Relaxed structures: Im-3m Mo(110) on Pbcn AlTaO4(010)

6 cells of Mo(110) on 2 of AlTaO4(010), with [1-10] along [100]; the film is strained by +0.5% and +0.2% in the plane and −0.2% along its normal. The learned potential PET-MAD placed the film on the substrate, for up to three pairs of terminations. DFT then relaxed up to 6 Å on each side of the interface, with the rest of the substrate held and the rest of the film rigid, and the same atoms of each slab alone.

The strained slab of Im-3m Mo(110) alone (Mo36), relaxed in r2SCAN+rVV10:
36
Lattice="4.4625 0 0 0 9.4976 0 0 0 24" pbc="T T F"
Mo 2.219 1.199 6.562
Mo 4.45 2.782 6.562
Mo 2.219 4.365 6.562
Mo 4.45 5.948 6.562
Mo 2.219 7.531 6.562
Mo 4.45 9.114 6.562
Mo 4.45 1.2 8.67
Mo 2.219 2.783 8.67
Mo 4.45 4.366 8.67
Mo 2.219 5.949 8.67
Mo 4.45 7.532 8.67
Mo 2.219 9.115 8.67
Mo 2.219 1.2 10.885
Mo 4.45 2.783 10.885
Mo 2.219 4.366 10.885
Mo 4.45 5.948 10.885
Mo 2.219 7.531 10.885
Mo 4.45 9.114 10.885
Mo 4.451 1.2 13.102
Mo 2.219 2.783 13.102
Mo 4.451 4.366 13.102
Mo 2.219 5.949 13.102
Mo 4.451 7.532 13.102
Mo 2.219 9.115 13.102
Mo 2.22 1.197 15.323
Mo 4.451 2.78 15.323
Mo 2.22 4.362 15.323
Mo 4.451 5.946 15.323
Mo 2.22 7.528 15.323
Mo 4.451 9.111 15.323
Mo 4.449 1.199 17.436
Mo 2.217 2.782 17.436
Mo 4.449 4.365 17.436
Mo 2.217 5.948 17.436
Mo 4.449 7.531 17.436
Mo 2.217 9.114 17.436
